Relaxed structures: P42/mnm GeO2(100) on Fm-3m LiF(100)

2 cells of GeO2(100) on 3 of LiF(100), with [001] along [011]; the film is strained by −2.5% and −4.4% in the plane and +3.7% along its normal. The learned potential PET-MAD placed the film on the substrate, for up to three pairs of terminations. DFT then relaxed up to 6 Å on each side of the interface, with the rest of the substrate held and the rest of the film rigid, and the same atoms of each slab alone.

The interface (27 F, 16 Ge, 27 Li and 32 O atoms), relaxed in r2SCAN+rVV10:
102
Lattice="2.8046 0 0 0 8.4139 0 0 0 50.4" pbc="T T F"
F 1.407 1.402 7.24
F 1.407 4.207 7.24
F 1.407 7.011 7.24
Li 0.002 2.803 7.322
Li 0.002 5.607 7.322
Li 0.002 8.412 7.322
F 0.003 -0.001 9.266
Li 1.407 1.404 9.256
F 0.003 2.804 9.266
Li 1.407 4.209 9.256
F 0.003 5.609 9.266
Li 1.407 7.013 9.256
Li 0 0 11.255
F 1.402 1.402 11.255
Li 0 2.805 11.255
F 1.402 4.207 11.255
Li 0 5.609 11.255
F 1.402 7.012 11.255
F 0 0 13.239
Li 1.402 1.402 13.239
F 0 2.805 13.239
Li 1.402 4.207 13.239
F 0 5.609 13.239
Li 1.402 7.012 13.239
Li 0 0 15.222
F 1.402 1.402 15.222
Li 0 2.805 15.222
F 1.402 4.207 15.222
Li 0 5.609 15.222
F 1.402 7.012 15.222
F 0 0 17.205
Li 1.402 1.402 17.205
F 0 2.805 17.205
Li 1.402 4.207 17.205
F 0 5.609 17.205
Li 1.402 7.012 17.205
Li 2.803 0.009 19.204
F 1.402 1.395 19.209
Li 2.803 2.791 19.197
F 1.402 4.202 19.187
Li 2.803 5.621 19.186
F 1.402 7.032 19.199
Li 1.4 4.199 21.145
F 2.803 5.633 21.131
Li 1.4 1.404 21.245
F 2.803 2.781 21.187
Li 1.4 7.03 21.203
F 2.804 0.014 21.262
Li 2.802 5.575 23.037
F 1.401 4.244 23.052
Li 2.802 2.877 23.179
F 1.401 6.939 23.228
Li 2.802 0 23.3
F 1.401 1.449 23.365
O 2.802 3.548 25.267
O 2.802 7.964 25.353
Ge 1.399 2.983 26.228
Ge 1.399 7.285 26.234
O 2.801 6.163 26.925
O 2.802 1.939 27.01
O 1.399 4.108 27.695
O 1.399 8.296 27.765
Ge 2.801 0.848 28.518
Ge 2.801 5.061 28.469
O 1.399 1.748 29.322
O 1.399 5.963 29.282
O 2.801 3.854 29.948
O 2.801 8.059 29.972
Ge 1.399 2.96 30.775
Ge 1.399 7.167 30.775
O 2.801 2.096 31.619
O 2.801 6.303 31.619
O 1.399 4.201 32.213
O 1.399 8.408 32.213
Ge 2.802 0.856 33.057
Ge 2.802 5.063 33.057
O 1.399 1.721 33.9
O 1.399 5.928 33.9
O 2.801 3.824 34.496
O 2.801 8.031 34.496
Ge 1.399 2.96 35.339
Ge 1.399 7.167 35.339
O 2.801 2.096 36.183
O 2.801 6.303 36.183
O 1.399 4.201 36.776
O 1.399 8.408 36.776
Ge 2.802 0.856 37.621
Ge 2.802 5.063 37.621
O 1.399 1.748 38.438
O 1.399 5.955 38.438
O 2.801 3.846 39.089
O 2.801 8.053 39.089
Ge 1.399 2.955 39.902
Ge 1.399 7.162 39.902
O 2.801 1.998 40.675
O 2.801 6.205 40.675
O 1.4 4.043 41.425
O 1.4 8.249 41.425
Ge 2.8 0.922 42.167
Ge 2.8 5.129 42.167
O 1.397 1.485 43.139
O 1.397 5.692 43.139

The strained slab of P42/mnm GeO2(100) alone (16 Ge and 32 O atoms), relaxed in r2SCAN+rVV10:
48
Lattice="2.8046 0 0 0 8.4139 0 0 0 32" pbc="T T F"
O 2.797 3.621 7.068
O 2.798 7.827 7.068
Ge 1.395 3.051 8.033
Ge 1.396 7.258 8.033
O 2.797 1.963 8.776
O 2.798 6.17 8.775
O 1.396 4.126 9.524
O 1.395 8.332 9.523
Ge 2.798 0.875 10.296
Ge 2.799 5.082 10.296
O 1.396 1.766 11.113
O 1.396 5.974 11.112
O 2.798 3.875 11.763
O 2.798 8.083 11.764
Ge 1.396 2.982 12.578
Ge 1.396 7.189 12.578
O 2.799 2.118 13.421
O 2.799 6.325 13.421
O 1.396 0.015 14.015
O 1.396 4.222 14.015
Ge 2.799 0.877 14.86
Ge 2.799 5.084 14.86
O 1.396 1.743 15.702
O 1.396 5.95 15.702
O 2.798 3.846 16.298
O 2.798 8.053 16.298
Ge 1.396 2.982 17.141
Ge 1.396 7.189 17.141
O 2.799 2.118 17.985
O 2.799 6.325 17.985
O 1.396 0.015 18.578
O 1.396 4.222 18.578
Ge 2.799 0.877 19.423
Ge 2.799 5.084 19.423
O 1.396 1.769 20.24
O 1.396 5.976 20.24
O 2.798 3.868 20.891
O 2.798 8.074 20.891
Ge 1.396 2.977 21.704
Ge 1.396 7.184 21.704
O 2.798 2.019 22.477
O 2.798 6.226 22.477
O 1.397 4.064 23.227
O 1.397 8.271 23.227
Ge 2.797 0.943 23.969
Ge 2.797 5.15 23.969
O 1.394 1.506 24.941
O 1.394 5.713 24.941
